Relaxed structures: Fm-3m Al(100) on I4/mmm Ca4P2O(001)

13 cells of Al(100) on 5 of Ca4P2O(001), with [05-1] along [2-10]; the film is strained by −1.2% and −1.2% in the plane and +1.4% along its normal. The learned potential PET-MAD placed the film on the substrate, for up to three pairs of terminations. DFT then relaxed up to 6 Å on each side of the interface, with the rest of the substrate held and the rest of the film rigid, and the same atoms of each slab alone.

The interface (Al78Ca60O15P30), relaxed in r2SCAN+rVV10:
183
Lattice="4.4829 8.9659 0 -8.9659 4.4829 0 0 0 48" pbc="T T F"
Ca 0.003 0.005 7.443
Ca -4.48 4.488 7.443
Ca 0.002 4.488 7.443
Ca -4.48 8.971 7.443
Ca 0.003 8.971 7.443
P -2.247 2.239 7.892
P -6.73 6.722 7.892
P -2.247 6.722 7.892
P 2.236 6.722 7.892
P -2.247 11.205 7.892
O -4.484 4.481 9.912
O -0.001 4.481 9.912
O -4.484 8.964 9.912
O -0.001 8.964 9.912
O 4.482 8.964 9.912
Ca -0.003 2.241 9.956
Ca -6.727 4.482 9.953
Ca -2.244 4.482 9.953
Ca 2.239 4.482 9.953
Ca -4.486 6.724 9.956
Ca -0.003 6.724 9.956
Ca -2.244 8.965 9.953
Ca 2.239 8.965 9.953
Ca -4.486 11.207 9.956
Ca -0.003 11.207 9.956
P -2.241 2.241 12.013
P -6.724 6.724 12.013
P -2.241 6.724 12.013
P 2.241 6.724 12.013
P -2.241 11.207 12.013
Ca 0 0 12.572
Ca -4.483 4.483 12.572
Ca 0 4.483 12.572
Ca -4.483 8.966 12.572
Ca 0 8.966 12.572
Ca -2.241 2.241 14.875
Ca -6.724 6.724 14.875
Ca -2.241 6.724 14.875
Ca 2.241 6.724 14.875
Ca -2.241 11.207 14.875
P 0 0 15.435
P -4.483 4.483 15.435
P 0 4.483 15.435
P -4.483 8.966 15.435
P 0 8.966 15.435
Ca -4.483 2.241 17.476
O -2.241 2.241 17.476
Ca 0 2.241 17.476
Ca -6.724 4.483 17.476
Ca -2.241 4.483 17.476
Ca 2.241 4.483 17.476
O -6.724 6.724 17.476
Ca -4.483 6.724 17.476
O -2.241 6.724 17.476
Ca 0 6.724 17.476
O 2.241 6.724 17.476
Ca -2.242 8.966 17.476
Ca 2.241 8.966 17.476
Ca -4.483 11.207 17.476
O -2.241 11.207 17.476
P 0 0 19.517
P -4.483 4.483 19.517
P 0 4.483 19.517
P -4.483 8.966 19.517
P 0 8.966 19.517
Ca -2.241 2.241 20.076
Ca -6.724 6.724 20.076
Ca -2.241 6.724 20.076
Ca 2.241 6.724 20.076
Ca -2.241 11.207 20.076
Ca 0 0 22.38
Ca -4.483 4.483 22.38
Ca 0 4.483 22.38
Ca -4.483 8.966 22.38
Ca 0 8.966 22.38
P -2.241 2.241 22.939
P -6.724 6.724 22.939
P -2.241 6.724 22.939
P 2.241 6.724 22.939
P -2.241 11.207 22.939
Ca -0.009 2.226 24.938
Ca -6.732 4.465 24.934
O -4.492 4.494 24.917
Ca -2.257 4.492 24.937
O 0 4.483 24.932
Ca 0.009 6.74 24.938
Ca -6.708 8.957 24.937
O -4.474 8.955 24.904
Ca -2.235 8.984 24.935
O 0.011 8.974 24.909
O 4.471 8.957 24.914
Ca -4.465 11.2 24.935
Ca -0.018 11.213 24.936
Ca -4.483 6.726 25.025
Ca 2.241 8.966 25.028
P -2.241 11.207 26.909
P -2.253 2.314 26.992
P -6.797 6.713 26.99
P -2.174 6.737 26.989
P 2.253 6.652 26.989
Ca 0.002 4.482 27.415
Ca -4.594 4.329 27.657
Ca -4.369 9.128 27.674
Ca -0.163 9.078 27.673
Ca -4.319 13.332 27.663
Al -2.132 2.675 29.415
Al 2.144 6.293 29.413
Al -1.815 6.617 29.412
Al -7.161 6.824 29.414
Al -6.505 4.26 30.371
Al 0.021 4.471 30.397
Al -2.436 9.169 30.381
Al -0.195 10.995 30.383
Al -4.251 11.407 30.371
Al -0.854 0.617 30.537
Al -3.825 5.294 30.538
Al -5.054 8.004 30.533
Al 0.922 8.358 30.537
Al 1.932 3.965 32.347
Al -2.217 11.187 32.33
Al -0.457 2.568 32.37
Al -1.862 4.948 32.374
Al -5.716 6.033 32.389
Al 0.525 6.362 32.352
Al -3.176 7.347 32.378
Al 2.931 7.676 32.378
Al 1.617 10.217 32.391
Al -4.288 3.587 32.529
Al -8.073 4.628 32.509
Al -0.836 8.78 32.504
Al -4.62 9.799 32.487
Al 2.438 5.823 34.449
Al -1.019 0.666 34.488
Al -2.373 3.093 34.461
Al -6.165 4.107 34.492
Al 0.035 4.461 34.458
Al -3.76 5.511 34.49
Al -7.567 6.537 34.455
Al -1.332 6.867 34.454
Al -5.142 7.892 34.483
Al 1.082 8.251 34.485
Al -2.746 9.289 34.483
Al -0.322 10.647 34.492
Al -4.106 11.712 34.484
Al -0.486 2.562 36.475
Al -4.279 3.596 36.475
Al 1.928 3.941 36.475
Al -8.073 4.631 36.475
Al -1.865 4.976 36.475
Al -5.659 6.01 36.475
Al 0.548 6.355 36.475
Al -3.245 7.389 36.475
Al 2.962 7.734 36.475
Al -0.831 8.769 36.475
Al -4.624 9.803 36.475
Al 1.583 10.148 36.475
Al -2.21 11.183 36.475
Al -1.006 0.664 38.508
Al -2.385 3.078 38.508
Al -6.178 4.112 38.508
Al 0.029 4.457 38.508
Al -3.764 5.492 38.508
Al 2.443 5.836 38.508
Al -7.558 6.526 38.508
Al -1.35 6.871 38.508
Al -5.144 7.905 38.508
Al 1.063 8.25 38.508
Al -2.73 9.285 38.508
Al -0.316 10.664 38.508
Al -4.109 11.699 38.508
Al -0.488 2.559 40.554
Al -4.281 3.594 40.554
Al 1.926 3.939 40.554
Al -8.074 4.628 40.554
Al -1.867 4.973 40.554
Al -5.66 6.008 40.554
Al 0.547 6.353 40.554
Al -3.246 7.387 40.554
Al 2.961 7.732 40.554
Al -0.833 8.767 40.554
Al -4.626 9.801 40.554
Al 1.581 10.146 40.554
Al -2.212 11.181 40.554

The strained slab of Fm-3m Al(100) alone (Al78), relaxed in r2SCAN+rVV10:
78
Lattice="4.4829 8.9659 0 -8.9659 4.4829 0 0 0 24" pbc="T T F"
Al -1.004 0.666 7.036
Al -2.383 3.08 7.036
Al -6.176 4.114 7.036
Al 0.031 4.459 7.036
Al -3.763 5.494 7.036
Al 2.445 5.839 7.036
Al -7.556 6.528 7.036
Al -1.349 6.873 7.036
Al -5.142 7.908 7.036
Al 1.065 8.252 7.036
Al -2.728 9.287 7.036
Al -0.314 10.666 7.036
Al -4.107 11.701 7.036
Al -0.486 2.563 9.043
Al -4.28 3.597 9.043
Al 1.927 3.942 9.043
Al -8.073 4.632 9.043
Al -1.866 4.977 9.043
Al -5.659 6.011 9.043
Al 0.548 6.356 9.043
Al -3.245 7.39 9.043
Al 2.962 7.735 9.043
Al -0.831 8.77 9.043
Al -4.625 9.804 9.043
Al 1.583 10.149 9.043
Al -2.211 11.184 9.043
Al -1.004 0.666 11.043
Al -2.383 3.08 11.043
Al -6.176 4.115 11.043
Al 0.031 4.46 11.043
Al -3.762 5.494 11.043
Al 2.445 5.839 11.043
Al -7.556 6.529 11.043
Al -1.348 6.873 11.043
Al -5.142 7.908 11.043
Al 1.066 8.253 11.043
Al -2.728 9.287 11.043
Al -0.314 10.667 11.043
Al -4.107 11.701 11.043
Al -0.486 2.563 13.017
Al -4.279 3.597 13.017
Al 1.928 3.942 13.017
Al -8.073 4.632 13.017
Al -1.865 4.977 13.017
Al -5.659 6.011 13.017
Al 0.548 6.356 13.017
Al -3.245 7.391 13.017
Al 2.962 7.736 13.017
Al -0.831 8.77 13.017
Al -4.624 9.805 13.017
Al 1.583 10.149 13.017
Al -2.21 11.184 13.017
Al -1.006 0.665 15.049
Al -2.385 3.079 15.049
Al -6.178 4.114 15.049
Al 0.029 4.458 15.049
Al -3.764 5.493 15.049
Al 2.443 5.838 15.049
Al -7.558 6.527 15.049
Al -1.35 6.872 15.049
Al -5.144 7.907 15.049
Al 1.063 8.252 15.049
Al -2.73 9.286 15.049
Al -0.316 10.665 15.049
Al -4.109 11.7 15.049
Al -0.488 2.561 17.096
Al -4.281 3.595 17.096
Al 1.926 3.94 17.096
Al -8.074 4.63 17.096
Al -1.867 4.975 17.096
Al -5.66 6.009 17.096
Al 0.547 6.354 17.096
Al -3.246 7.388 17.096
Al 2.961 7.733 17.096
Al -0.833 8.768 17.096
Al -4.626 9.802 17.096
Al 1.581 10.147 17.096
Al -2.212 11.182 17.096
